Relaxed surfaces of Sr3Pd2O5 (Immm)

Miller indices refer to the conventional cell with roughly a = 3.6 Å, b = 4.0 Å, c = 21.0 Å. A slab's termination, or an adsorbate's site, needn't be the most stable one. Unless it was free, the lattice is the bulk crystal's, which may come from another functional.

A (001) slab (10 O, 4 Pd and 6 Sr atoms), relaxed in r2SCAN+rVV10 with the first 8 atoms held:
20
Lattice="3.4733 0 0 0 4.009 0 0 0 33.9441" pbc="T T F"
O 0 2.004 13.748
Pd 0 0 13.826
Sr 1.737 2.004 15.639
O 0 0 15.846
O 1.737 2.004 18.098
Sr 0 0 18.306
Pd 1.737 2.004 20.118
O 1.737 0 20.196
O 0 0 7.698
Sr 1.737 2.004 7.905
Pd 0 0 9.716
O 0 2.004 9.733
O 0 0 11.777
Sr 1.737 2.004 11.771
Sr 0 0 22.173
O 1.737 2.004 22.167
O 1.737 0 24.212
Pd 1.737 2.004 24.228
Sr 0 0 26.039
O 1.737 2.004 26.246
